Relaxed point defects in SnZn15Te16 (I-43m)

Each is one defect in a periodic cell, named by the atoms that it adds and removes. Nearby atoms may have rearranged, and its site needn't be the most stable one. Unless it was free, the lattice is the bulk crystal's, which may come from another functional.

Sn in place of one Zn atom (Sn3Te32Zn29, charge +2), relaxed in r2SCAN+rVV10:
64
Lattice="0 0 -12.2904 0 12.2904 0 12.2904 0 0" pbc="T T T"
Zn 3.15 3.089 -12.261
Zn 9.182 3.151 -12.263
Zn 6.058 6.14 -12.282
Zn 3.142 9.223 -12.268
Te 7.743 1.479 -10.815
Te 10.811 4.612 -10.79
Te 1.569 7.649 -10.843
Te 7.596 7.655 -10.781
Te 4.624 10.813 -10.793
Te 1.566 1.558 -10.736
Te 4.647 4.59 -10.683
Te 10.633 10.49 -10.491
Zn 9.285 6.204 -9.368
Zn 3.122 6.212 -9.263
Zn 6.184 9.325 -9.289
Zn 3.152 0.034 -9.206
Zn 6.291 3.053 -9.244
Zn 12.287 3.083 -9.212
Zn 0.309 9.233 -9.228
Zn 9.184 0.031 -9.144
Te 8.092 4.426 -7.867
Te 4.421 8.009 -7.867
Te 10.653 7.99 -7.941
Te 10.811 1.504 -7.682
Te 4.649 1.613 -7.704
Te 1.648 4.571 -7.725
Te 7.617 10.814 -7.658
Te 1.578 10.855 -7.664
Sn 5.953 5.912 -6.385
Zn 6.057 0.012 -6.153
Sn 12.013 6.108 -6.188
Zn 9.284 2.924 -6.087
Zn 3.122 3.031 -6.082
Zn 3.042 9.343 -6.107
Zn 9.147 9.304 -6.141
Zn 12.26 12.265 -6.147
Te 7.713 7.644 -4.651
Te 1.569 1.452 -4.644
Te 7.596 1.512 -4.638
Te 1.565 7.707 -4.587
Te 4.632 10.745 -4.566
Te 10.74 10.752 -4.614
Te 4.423 4.429 -4.288
Te 10.653 4.354 -4.305
Zn 3.141 0.026 -3.069
Zn 9.166 0.001 -3.144
Zn 0.306 3.064 -3.06
Zn 6.218 9.21 -3.088
Zn 12.239 9.209 -3.084
Zn 6.182 3.004 -2.97
Zn 3.045 6.19 -2.952
Zn 9.148 6.153 -2.99
Te 10.631 1.804 -1.802
Te 1.588 10.694 -1.599
Te 4.623 1.503 -1.481
Te 7.616 4.635 -1.483
Te 4.636 7.729 -1.55
Te 10.74 7.679 -1.541
Te 7.733 10.751 -1.543
Te 1.579 4.631 -1.444
Zn 12.262 6.145 -0.03
Zn 9.165 9.148 -0.002
Zn 6.179 12.269 -0.028
Sn 12.008 12.257 -0.037
